Relaxed structures from a DFT study of an O vacancy near the interface of SiO2 on the polar faces of 4H-SiC

They can include metastable forms and reference structures, such as a clean host or a free molecule. Learned potentials proposed many of the starting structures, and made any amorphous part.

A periodic cell (C91H8O62Si120, charge +1, net moment 1 μB), relaxed in r2SCAN:
281
Lattice="11.0972 0 0 -0.4268 11.089 0 -0.8096 0.6209 25.9901" pbc="T T T"
C 4.046 4.63 0.493
C 4.923 1.631 0.648
C 3.162 7.624 0.616
C 7.953 1.039 0.729
C 0.959 5.295 0.714
C 6.149 6.859 0.689
C 8.269 9.025 0.695
C 10.841 0.112 0.755
C 1.876 2.382 0.756
C 10.003 3.048 0.778
C 7.023 3.887 0.768
C 9.179 6.063 0.8
C 0.178 8.289 0.795
C 5.294 9.815 0.779
C 2.309 10.561 0.751
Si 3.616 2.898 1.229
Si 2.746 5.855 1.161
Si 6.584 2.174 1.343
Si 5.725 5.128 1.281
Si 7.842 7.324 1.344
Si 4.868 8.085 1.323
Si 1.891 8.822 1.335
Si 7.023 10.32 1.263
Si 1.449 0.661 1.373
Si 0.593 3.576 1.379
Si 8.728 4.315 1.382
Si -0.232 6.592 1.43
Si 9.974 9.502 1.369
Si 4.023 11.043 1.358
Si 9.625 1.364 1.491
C 2.746 5.844 3.12
C 6.592 2.152 3.232
C 3.616 2.899 3.161
C 5.724 5.112 3.188
C 7.874 7.319 3.228
C 4.875 8.073 3.211
C 1.903 8.808 3.227
C 7.032 10.313 3.187
C 4.032 11.037 3.24
C 1.465 0.67 3.256
C 9.6 1.389 3.328
C 0.615 3.61 3.259
C 8.732 4.358 3.256
C -0.223 6.573 3.282
C 9.998 9.523 3.254
Si 5.306 3.39 3.84
Si 2.337 4.129 3.819
Si 4.445 6.344 3.82
Si 1.496 7.077 3.849
Si 6.587 8.575 3.833
Si 6.167 0.431 3.86
Si 3.181 1.181 3.856
Si 0.208 1.898 3.92
Si 8.295 2.635 3.888
Si 10.442 4.847 3.888
Si 7.433 5.596 3.85
Si 9.578 7.809 3.886
Si 3.604 9.31 3.864
Si 0.617 10.03 3.878
Si 8.723 10.754 3.897
C 5.316 3.385 5.743
C 2.346 4.13 5.734
C 7.444 5.601 5.744
C 4.457 6.349 5.727
C 1.497 7.08 5.747
C 6.593 8.57 5.734
C 6.173 0.422 5.755
C 3.187 1.177 5.761
C 0.204 1.901 5.796
C 8.3 2.636 5.77
C 10.446 4.855 5.768
C 9.588 7.813 5.769
C 3.611 9.309 5.76
C 0.625 10.035 5.775
C 8.727 10.759 5.78
Si 1.487 0.673 6.41
Si 9.584 1.4 6.391
Si 6.59 2.142 6.383
Si 3.617 2.897 6.391
Si 0.644 3.633 6.385
Si 8.732 4.366 6.375
Si 5.734 5.116 6.363
Si 2.767 5.849 6.385
Si -0.211 6.584 6.374
Si 7.869 7.332 6.366
Si 4.889 8.072 6.375
Si 1.913 8.804 6.395
Si 10.016 9.537 6.404
Si 7.019 10.282 6.4
Si 4.042 11.031 6.396
C 5.733 5.124 8.247
C 7.869 7.344 8.242
C 1.489 0.68 8.301
C 9.585 1.401 8.265
C 6.588 2.138 8.267
C 3.622 2.896 8.292
C 0.652 3.639 8.264
C 8.738 4.369 8.252
C 2.768 5.853 8.284
C -0.204 6.594 8.25
C 4.894 8.077 8.272
C 1.916 8.811 8.288
C 10.019 9.547 8.289
C 7.021 10.29 8.294
C 4.044 11.032 8.295
Si 7.002 3.87 8.846
Si 9.173 6.126 8.835
Si 7.883 0.927 8.928
Si 1.92 2.411 8.938
Si 10.048 3.117 8.861
Si 4.043 4.618 8.929
Si 1.063 5.357 8.92
Si 6.173 6.842 8.899
Si 3.199 7.577 8.928
Si 0.209 8.312 8.913
Si 8.306 9.058 8.916
Si 5.318 9.796 8.939
Si 2.346 10.535 8.936
Si -0.652 11.277 8.922
Si 4.892 1.661 8.955
C 10.062 3.108 10.723
C 6.995 3.867 10.696
C 9.174 6.137 10.683
C 7.889 0.938 10.837
C 1.921 2.425 10.843
C 4.05 4.624 10.836
C 1.063 5.357 10.827
C 6.177 6.847 10.794
C 3.205 7.583 10.833
C 0.208 8.312 10.802
C 8.307 9.063 10.811
C 5.321 9.801 10.847
C 2.349 10.543 10.83
C -0.653 11.29 10.813
C 4.892 1.667 10.886
Si 8.74 4.375 11.116
Si 1.487 0.694 11.436
Si 5.781 5.112 11.409
Si -0.245 6.578 11.413
Si 7.892 7.317 11.405
Si 1.91 8.818 11.442
Si 10.026 9.559 11.416
Si 9.597 1.44 11.473
Si 6.617 2.186 11.468
Si 3.612 2.919 11.527
Si 0.613 3.638 11.473
Si 2.774 5.861 11.472
Si 4.912 8.077 11.486
Si 7.031 10.299 11.469
Si 4.045 11.021 11.528
C 8.758 4.357 12.84
C 1.498 0.696 13.29
C 5.831 5.102 13.287
C -0.266 6.549 13.311
C 7.917 7.287 13.296
C 1.899 8.816 13.314
C 10.037 9.572 13.282
C 9.598 1.463 13.448
C 6.639 2.208 13.387
C 0.577 3.639 13.417
C 2.795 5.876 13.373
C 4.934 8.07 13.424
C 7.039 10.298 13.357
C 3.599 2.942 13.493
C 4.059 11.009 13.478
Si 7.651 5.458 13.82
Si 8.372 2.899 13.895
Si 10.212 4.812 13.871
Si 4.563 6.316 13.946
Si 1.437 7.093 13.92
Si 9.613 7.829 13.865
Si 0.636 10.063 13.912
Si 6.226 0.477 14.036
Si 3.178 1.171 14.015
Si 0.237 1.891 14.015
Si 5.369 3.438 13.992
Si 6.676 8.542 13.987
Si 8.749 10.784 13.961
Si 2.252 4.216 14.061
Si 3.576 9.233 14.069
C 8.736 4.428 15.166
H 1.272 7.166 15.366
O 9.556 7.944 15.493
O 2.947 1.062 15.643
O 5.559 3.657 15.621
O 4.779 6.174 15.575
O 7.002 8.564 15.616
O 0.679 10.233 15.554
O 8.761 10.509 15.588
O 6.315 0.632 15.653
O 0.415 1.679 15.674
O 1.958 4.51 15.664
O 3.338 8.94 15.674
Si 8.503 8.999 16.159
Si 1.514 0.569 16.259
H 8.719 4.47 16.252
Si 5.165 4.928 16.554
H 10.15 1.712 16.977
Si 2.372 5.134 17.113
O 2.444 6.75 17.125
Si 3.087 8.246 17.139
Si 6.418 0.847 17.266
O 3.845 4.54 17.398
O 6.205 5.319 17.715
O 8.768 8.905 17.722
O 9.694 1.411 17.774
O 5.019 1.549 17.763
O 4.551 8.185 17.804
O 6.11 10.402 17.849
O 1.179 11.511 17.857
O 2.085 9.116 18.064
Si 8.28 1.995 18.284
O 1.467 4.565 18.325
O 8.421 3.639 18.429
O 8.867 6.362 18.596
Si 5.6 9.078 18.64
Si 8.386 7.886 18.919
Si 1.454 10.316 18.951
O 6.782 8.058 19.064
Si 4.553 2.235 19.161
O 2.972 2.56 19.208
Si 5.811 5.088 19.316
Si 8.587 4.956 19.386
O 5.395 3.545 19.511
Si 1.86 3.644 19.619
O 0.037 9.983 19.638
O 8.033 1.348 19.76
H 4.78 6.009 19.784
O 4.864 9.581 19.974
O 0.525 2.889 20.141
O 7.187 5.238 20.158
O 2.48 10.649 20.179
O 4.927 1.169 20.307
O 9.117 8.408 20.252
O 9.747 4.701 20.474
Si 4.034 10.762 20.671
Si 10.066 9.601 20.787
O 2.4 4.578 20.861
Si 8.608 1.067 21.235
Si -0.555 3.493 21.202
O 9.146 10.851 21.247
O 9.512 2.349 21.668
O 1.038 6.651 21.736
Si 1.599 5.179 22.142
O -0.229 9.001 22.066
O 7.321 0.88 22.22
O 4.476 10.648 22.229
O 0.328 4.17 22.412
Si 0.2 7.609 22.737
Si 5.59 11.487 23.069
O 9.964 6.777 23.19
O 2.47 5.415 23.497
O 5.205 1.537 23.848
O 1.155 7.888 24.026
O 8.805 4.463 24.102
O 4.145 3.694 24.237
O 9.751 2.037 24.307
O 5.035 5.998 24.288
O 3.936 8.208 24.263
O 6.682 8.223 24.28
O 2.363 10.118 24.326
O 8.692 10.378 24.328
O 6.13 10.619 24.312
O -0.016 11.242 24.327
O 2.604 1.596 24.37
Si 9.58 5.871 24.457
Si 3.649 5.159 24.583
Si 2.433 8.563 24.749
Si 4.069 2.197 24.75
Si 5.307 7.511 24.805
Si 7.306 9.659 24.827
Si 1.484 11.326 24.894
Si 9.617 11.63 24.874
Si 8.783 3.12 25.037
O 7.435 2.132 25.326
O -0.107 5.664 25.285
O 8.559 6.774 25.354
H 0.985 3.015 25.65
H 6.242 4.492 25.663
H -0.65 8.863 25.689
H 4.453 10.448 25.676

A periodic cell (C91H8O62Si120, charge +2), relaxed in r2SCAN:
281
Lattice="11.0972 0 0 -0.4268 11.089 0 -0.8096 0.6209 25.9901" pbc="T T T"
C 4.048 4.638 0.491
C 4.926 1.639 0.646
C 3.164 7.632 0.616
C 7.954 1.045 0.733
C 0.964 5.307 0.72
C 6.15 6.866 0.688
C 8.268 9.033 0.692
C 10.842 0.121 0.755
C 1.879 2.389 0.755
C 10.005 3.057 0.78
C 7.027 3.896 0.769
C 9.178 6.074 0.809
C 0.177 8.296 0.796
C 5.298 9.822 0.779
C 2.311 10.568 0.75
Si 3.619 2.905 1.221
Si 2.747 5.859 1.154
Si 6.59 2.182 1.337
Si 5.729 5.135 1.274
Si 7.846 7.326 1.337
Si 4.872 8.09 1.317
Si 1.891 8.826 1.328
Si 7.028 10.327 1.259
Si 1.452 0.668 1.366
Si 0.598 3.585 1.372
Si 8.732 4.324 1.379
Si -0.231 6.593 1.424
Si 9.976 9.507 1.362
Si 4.028 11.049 1.351
Si 9.627 1.372 1.486
C 2.749 5.852 3.123
C 6.595 2.162 3.234
C 3.618 2.908 3.16
C 5.727 5.119 3.189
C 7.874 7.327 3.23
C 4.878 8.079 3.212
C 1.905 8.813 3.225
C 7.033 10.32 3.191
C 4.035 11.045 3.238
C 1.466 0.678 3.255
C 9.6 1.399 3.329
C 0.616 3.618 3.26
C 8.734 4.366 3.262
C -0.222 6.58 3.286
C 9.998 9.53 3.254
Si 6.171 0.44 3.85
Si 3.184 1.188 3.841
Si 5.31 3.397 3.83
Si 2.338 4.135 3.809
Si 7.437 5.603 3.843
Si 4.449 6.348 3.811
Si 1.496 7.081 3.839
Si 6.593 8.579 3.825
Si 3.607 9.316 3.85
Si 0.209 1.905 3.91
Si 8.298 2.643 3.882
Si 10.444 4.853 3.883
Si 9.581 7.813 3.875
Si 0.619 10.035 3.863
Si 8.727 10.762 3.888
C 5.318 3.393 5.745
C 2.343 4.136 5.737
C 4.461 6.352 5.731
C 1.494 7.085 5.749
C 6.598 8.576 5.74
C 6.176 0.435 5.757
C 3.189 1.184 5.753
C 0.205 1.909 5.797
C 8.302 2.646 5.778
C 10.445 4.861 5.776
C 7.447 5.607 5.753
C 9.589 7.819 5.77
C 3.612 9.316 5.755
C 0.627 10.041 5.768
C 8.73 10.772 5.783
Si 1.489 0.679 6.386
Si 9.587 1.413 6.385
Si 6.591 2.157 6.375
Si 3.617 2.903 6.368
Si 0.639 3.638 6.378
Si 8.733 4.374 6.37
Si 5.738 5.119 6.356
Si 2.766 5.856 6.365
Si -0.217 6.591 6.366
Si 7.875 7.338 6.358
Si 4.889 8.081 6.354
Si 1.913 8.812 6.374
Si 10.018 9.546 6.382
Si 7.021 10.293 6.381
Si 4.043 11.04 6.375
C 1.494 0.682 8.288
C 9.591 1.417 8.281
C 6.595 2.156 8.286
C 3.624 2.899 8.279
C 0.643 3.64 8.282
C 8.741 4.375 8.271
C 5.743 5.121 8.267
C 2.767 5.859 8.275
C -0.214 6.595 8.267
C 7.881 7.343 8.261
C 4.894 8.085 8.262
C 1.916 8.815 8.279
C 10.024 9.553 8.279
C 7.023 10.299 8.285
C 4.048 11.04 8.286
Si 7.885 0.933 8.908
Si 4.892 1.669 8.931
Si 1.926 2.41 8.906
Si 10.033 3.137 8.879
Si 7.026 3.882 8.866
Si 4.034 4.621 8.892
Si 1.064 5.365 8.898
Si 9.17 6.11 8.854
Si 6.167 6.856 8.866
Si 3.196 7.585 8.9
Si 0.21 8.319 8.891
Si 8.311 9.074 8.88
Si 5.318 9.806 8.911
Si 2.349 10.539 8.908
Si -0.644 11.281 8.892
C 7.894 0.942 10.829
C 1.935 2.416 10.818
C 10.043 3.131 10.8
C 7.033 3.884 10.774
C 4.028 4.622 10.812
C 1.065 5.362 10.815
C 9.168 6.109 10.76
C 6.168 6.862 10.774
C 3.202 7.589 10.817
C 0.209 8.313 10.796
C 8.315 9.089 10.79
C 5.324 9.811 10.832
C 2.357 10.543 10.81
C -0.636 11.285 10.791
C 4.897 1.674 10.882
Si 8.759 4.366 11.28
Si 5.737 5.124 11.32
Si 7.884 7.364 11.317
Si 1.504 0.687 11.404
Si 9.614 1.405 11.43
Si 6.617 2.171 11.447
Si 0.655 3.63 11.421
Si 2.769 5.874 11.442
Si -0.223 6.587 11.393
Si 1.916 8.825 11.418
Si 10.038 9.562 11.391
Si 7.025 10.309 11.443
Si 3.617 2.915 11.504
Si 4.899 8.096 11.454
Si 4.045 11.022 11.503
C 8.678 4.439 13.202
C 5.723 5.133 13.225
C 7.886 7.389 13.247
C 1.513 0.692 13.258
C 0.638 3.612 13.335
C -0.251 6.563 13.317
C 1.896 8.832 13.296
C 10.041 9.558 13.27
C 7.031 10.324 13.346
C 9.637 1.408 13.387
C 6.632 2.196 13.386
C 2.772 5.893 13.354
C 4.912 8.097 13.401
C 3.618 2.948 13.499
Si 7.4 5.69 13.458
C 4.055 11.015 13.461
Si 10.454 4.822 13.839
Si 8.373 2.66 13.869
Si 4.496 6.366 13.927
Si 1.454 7.128 13.92
Si 9.616 7.836 13.853
Si 0.642 10.074 13.9
Si 8.757 10.751 13.938
Si 6.199 0.464 14.038
Si 3.182 1.167 14.008
Si 0.274 1.877 13.986
Si 5.378 3.445 13.985
Si 2.278 4.222 14.044
Si 6.623 8.606 13.969
Si 3.559 9.254 14.061
C 9.077 4.086 14.86
H 1.271 7.2 15.362
O 4.772 6.192 15.535
O 9.497 7.903 15.475
O 0.66 10.249 15.538
O 6.303 0.638 15.647
O 2.967 1.034 15.631
O 0.47 1.705 15.614
O 5.678 3.733 15.583
O 1.88 4.545 15.619
H 8.489 4.657 15.587
O 6.971 8.573 15.588
O 8.763 10.492 15.582
O 3.328 8.941 15.659
Si 1.514 0.587 16.247
Si 8.467 8.976 16.155
Si 5.153 4.958 16.532
H 9.524 0.765 16.941
Si 2.343 5.132 17.083
O 2.451 6.745 17.095
Si 3.074 8.252 17.135
Si 6.349 0.852 17.275
O 3.812 4.486 17.279
O 9.547 1.587 17.445
O 4.934 1.538 17.722
O 6.155 5.376 17.706
O 8.739 8.908 17.71
O 4.539 8.184 17.789
O 6.073 10.403 17.837
O 1.155 11.513 17.84
O 2.067 9.121 18.047
Si 8.208 2.028 18.243
O 1.457 4.577 18.303
O 8.387 3.662 18.391
O 8.831 6.373 18.582
Si 5.569 9.083 18.646
Si 8.363 7.893 18.931
Si 1.434 10.321 18.945
Si 4.505 2.235 19.133
O 6.761 8.073 19.062
O 2.933 2.57 19.192
Si 5.778 5.095 19.312
O 5.371 3.543 19.433
Si 8.56 4.962 19.375
Si 1.825 3.658 19.613
O 0.011 9.987 19.614
O 8.087 1.36 19.719
H 4.731 5.994 19.786
O 4.821 9.582 19.966
O 0.484 2.907 20.117
O 7.155 5.24 20.142
O 9.103 8.422 20.247
O 2.457 10.665 20.166
O 4.914 1.172 20.266
O 9.716 4.708 20.458
Si 4.01 10.776 20.67
O 2.378 4.589 20.843
Si 10.061 9.608 20.793
Si 8.605 1.08 21.224
Si -0.579 3.51 21.202
O 9.145 10.864 21.236
O 9.492 2.366 21.667
O 1.032 6.663 21.729
Si 1.591 5.192 22.14
O -0.226 9.005 22.054
O 7.297 0.886 22.173
O 4.46 10.673 22.218
O 0.317 4.183 22.397
Si 0.199 7.615 22.743
Si 5.585 11.501 23.062
O 9.964 6.787 23.192
O 2.472 5.419 23.484
O 5.208 1.555 23.836
O 1.16 7.897 24.022
O 8.81 4.471 24.099
O 4.141 3.703 24.231
O 9.753 2.047 24.304
O 5.033 6.007 24.283
O 3.938 8.218 24.26
O 6.679 8.235 24.274
O 2.363 10.126 24.322
O 8.693 10.39 24.323
O 6.136 10.631 24.293
O -0.014 11.252 24.325
O 2.609 1.602 24.367
Si 9.581 5.881 24.467
Si 3.649 5.167 24.581
Si 4.07 2.207 24.749
Si 5.309 7.52 24.804
Si 2.436 8.572 24.75
Si 7.308 9.668 24.823
Si 1.485 11.334 24.894
Si 9.618 11.64 24.874
Si 8.785 3.13 25.038
O 7.439 2.14 25.326
O -0.101 5.662 25.282
O 8.555 6.781 25.353
H 0.988 3.023 25.649
H 6.247 4.503 25.663
H -0.652 8.869 25.69
H 4.458 10.454 25.676

A periodic cell (C91H8O62Si120, charge +1, net moment 1 μB), relaxed in r2SCAN:
281
Lattice="11.0972 0 0 -0.4268 11.089 0 -0.8096 0.6209 25.9901" pbc="T T T"
C 4.043 4.639 0.489
C 4.919 1.641 0.645
C 3.158 7.633 0.613
C 7.948 1.047 0.731
C 0.959 5.308 0.718
C 6.144 6.868 0.686
C 8.264 9.033 0.692
C 2.305 10.57 0.749
C 10.836 0.122 0.753
C 1.873 2.39 0.753
C 10 3.059 0.777
C 7.021 3.898 0.766
C 9.173 6.075 0.806
C 0.172 8.298 0.793
C 5.291 9.824 0.778
Si 3.613 2.906 1.224
Si 2.742 5.861 1.155
Si 6.585 2.183 1.337
Si 5.724 5.136 1.275
Si 7.841 7.327 1.338
Si 4.866 8.092 1.318
Si 1.886 8.827 1.329
Si 7.022 10.328 1.26
Si 1.446 0.67 1.367
Si 0.593 3.587 1.373
Si 8.726 4.326 1.379
Si -0.236 6.594 1.423
Si 9.971 9.508 1.364
Si 4.021 11.051 1.353
Si 9.621 1.373 1.486
C 2.744 5.854 3.119
C 6.589 2.163 3.23
C 3.613 2.91 3.157
C 5.722 5.122 3.184
C 7.869 7.329 3.226
C 4.872 8.082 3.209
C 1.899 8.816 3.222
C 7.029 10.323 3.187
C 4.029 11.047 3.235
C 1.461 0.68 3.252
C 9.596 1.4 3.325
C 0.611 3.62 3.257
C 8.729 4.368 3.257
C -0.227 6.583 3.281
C 9.993 9.533 3.251
Si 3.179 1.19 3.844
Si 5.305 3.399 3.831
Si 2.333 4.137 3.811
Si 7.432 5.605 3.843
Si 4.444 6.351 3.811
Si 1.491 7.084 3.839
Si 6.587 8.582 3.825
Si 6.166 0.442 3.85
Si 0.205 1.908 3.912
Si 8.293 2.645 3.882
Si 10.44 4.856 3.883
Si 9.577 7.816 3.876
Si 3.601 9.318 3.852
Si 0.614 10.038 3.866
Si 8.722 10.764 3.89
C 5.313 3.396 5.739
C 2.34 4.139 5.733
C 7.442 5.611 5.744
C 4.455 6.357 5.724
C 1.491 7.089 5.743
C 6.592 8.58 5.733
C 6.171 0.436 5.751
C 3.185 1.187 5.752
C 0.201 1.912 5.793
C 8.298 2.648 5.772
C 10.442 4.865 5.77
C 9.585 7.823 5.765
C 3.607 9.32 5.753
C 0.623 10.045 5.766
C 8.726 10.774 5.779
Si 1.485 0.683 6.393
Si 9.582 1.416 6.387
Si 6.587 2.157 6.374
Si 3.614 2.906 6.373
Si 0.636 3.642 6.381
Si 8.729 4.378 6.369
Si 5.732 5.124 6.353
Si 2.762 5.86 6.368
Si -0.218 6.595 6.365
Si 7.869 7.343 6.356
Si 4.885 8.085 6.357
Si 1.908 8.815 6.379
Si 10.014 9.548 6.387
Si 7.016 10.296 6.384
Si 4.039 11.044 6.38
C 7.873 7.352 8.246
C 1.491 0.687 8.288
C 9.587 1.42 8.274
C 6.59 2.155 8.271
C 3.621 2.902 8.279
C 0.641 3.645 8.274
C 8.736 4.38 8.258
C 5.734 5.128 8.251
C 2.762 5.863 8.271
C -0.213 6.601 8.253
C 4.89 8.09 8.258
C 1.912 8.818 8.278
C 10.022 9.556 8.278
C 7.02 10.304 8.282
C 4.044 11.045 8.286
Si 9.169 6.124 8.84
Si 7.881 0.94 8.913
Si 4.893 1.674 8.94
Si 1.921 2.416 8.915
Si 10.031 3.14 8.877
Si 7.012 3.882 8.852
Si 4.031 4.626 8.896
Si 1.058 5.369 8.903
Si 6.165 6.859 8.866
Si 3.193 7.588 8.904
Si 0.205 8.32 8.899
Si 8.307 9.078 8.884
Si 5.316 9.81 8.916
Si 2.346 10.543 8.914
Si -0.649 11.286 8.901
C 7.009 3.884 10.729
C 9.167 6.133 10.716
C 7.892 0.949 10.827
C 1.929 2.423 10.82
C 10.036 3.14 10.777
C 4.025 4.627 10.809
C 1.06 5.365 10.813
C 6.167 6.865 10.767
C 3.201 7.592 10.815
C 0.206 8.311 10.801
C 8.312 9.094 10.787
C 5.324 9.814 10.832
C 2.356 10.546 10.812
C -0.641 11.293 10.794
C 4.903 1.679 10.888
Si 8.731 4.393 11.227
Si 5.74 5.124 11.323
Si 7.887 7.364 11.319
Si 1.501 0.692 11.409
Si 9.607 1.425 11.449
Si 0.638 3.638 11.439
Si 2.764 5.874 11.445
Si -0.236 6.576 11.415
Si 1.913 8.825 11.423
Si 10.036 9.567 11.397
Si 7.028 10.318 11.445
Si 6.631 2.186 11.47
Si 3.615 2.919 11.508
Si 4.9 8.096 11.454
Si 4.048 11.027 11.508
C 8.705 4.42 13.054
C 5.751 5.132 13.224
C 7.891 7.368 13.243
C 1.519 0.69 13.262
C 0.625 3.621 13.343
C -0.262 6.529 13.336
C 1.898 8.824 13.299
C 10.04 9.56 13.273
C 7.039 10.323 13.344
C 9.632 1.427 13.39
C 6.675 2.213 13.41
C 2.779 5.889 13.352
C 4.917 8.093 13.398
C 3.623 2.95 13.492
Si 7.466 5.634 13.467
C 4.066 11.017 13.462
Si 9.622 7.822 13.848
Si 10.327 4.751 13.922
Si 4.513 6.355 13.919
Si 1.439 7.109 13.914
Si 0.644 10.07 13.896
Si 8.762 10.774 13.934
Si 6.221 0.484 14.031
Si 3.189 1.17 14.001
Si 0.269 1.883 13.979
Si 8.454 2.8 13.959
Si 5.395 3.441 13.977
Si 2.265 4.217 14.031
Si 6.637 8.596 13.956
Si 3.566 9.252 14.055
C 9.414 3.798 15.316
H 1.286 7.194 15.36
O 4.775 6.191 15.535
O 9.505 7.917 15.473
O 0.673 10.24 15.538
O 2.972 1.04 15.628
O 0.463 1.69 15.617
O 5.658 3.722 15.587
O 1.914 4.53 15.623
O 6.975 8.578 15.581
O 8.762 10.507 15.585
O 6.302 0.622 15.651
O 3.341 8.944 15.661
Si 8.471 8.984 16.142
Si 1.52 0.583 16.236
H 9.514 3.738 16.392
Si 5.163 4.956 16.528
H 9.546 0.763 16.952
Si 2.357 5.13 17.077
O 2.451 6.744 17.102
Si 3.078 8.248 17.126
Si 6.356 0.84 17.267
O 3.83 4.507 17.312
O 9.588 1.484 17.594
O 4.949 1.534 17.733
O 6.171 5.362 17.707
O 8.734 8.9 17.703
O 4.539 8.177 17.796
O 6.076 10.397 17.847
O 1.17 11.51 17.835
O 2.075 9.114 18.05
Si 8.21 1.988 18.279
O 1.463 4.573 18.298
O 8.409 3.623 18.441
O 8.835 6.358 18.591
Si 5.573 9.073 18.647
Si 8.365 7.883 18.919
Si 1.441 10.319 18.935
Si 4.512 2.231 19.138
O 6.764 8.063 19.068
O 2.938 2.566 19.199
Si 5.781 5.09 19.305
Si 8.56 4.951 19.389
O 5.374 3.538 19.451
Si 1.83 3.657 19.605
O 0.018 9.989 19.612
O 8.019 1.348 19.762
H 4.737 5.991 19.781
O 4.831 9.574 19.974
O 0.487 2.911 20.115
O 7.153 5.233 20.148
O 9.109 8.415 20.235
O 2.461 10.657 20.166
O 4.911 1.17 20.278
O 9.716 4.714 20.481
Si 4.013 10.768 20.67
O 2.379 4.587 20.843
Si 10.061 9.605 20.78
Si 8.596 1.069 21.24
Si -0.576 3.505 21.203
O 9.14 10.856 21.232
O 9.498 2.355 21.662
O 1.026 6.655 21.728
O -0.229 9.002 22.048
Si 1.591 5.186 22.138
O 7.308 0.879 22.215
O 4.462 10.665 22.221
O 0.322 4.172 22.401
Si 0.195 7.613 22.737
Si 5.578 11.494 23.074
O 9.96 6.787 23.19
O 2.47 5.42 23.483
O 5.197 1.551 23.841
O 1.157 7.897 24.016
O 8.806 4.471 24.096
O 4.137 3.702 24.229
O 9.75 2.048 24.303
O 5.027 6.008 24.281
O 3.932 8.219 24.257
O 6.675 8.234 24.272
O 2.356 10.127 24.32
O 8.681 10.394 24.321
O 6.119 10.624 24.31
O -0.022 11.249 24.324
O 2.6 1.603 24.366
Si 9.577 5.881 24.465
Si 3.644 5.167 24.582
Si 2.431 8.573 24.749
Si 4.061 2.208 24.751
Si 5.303 7.521 24.804
Si 7.3 9.667 24.827
Si 1.478 11.334 24.894
Si 9.611 11.641 24.875
Si 8.781 3.131 25.037
O 7.434 2.141 25.322
O -0.105 5.664 25.278
O 8.549 6.78 25.349
H 0.982 3.024 25.648
H 6.242 4.504 25.661
H -0.658 8.872 25.687
H 4.45 10.457 25.676
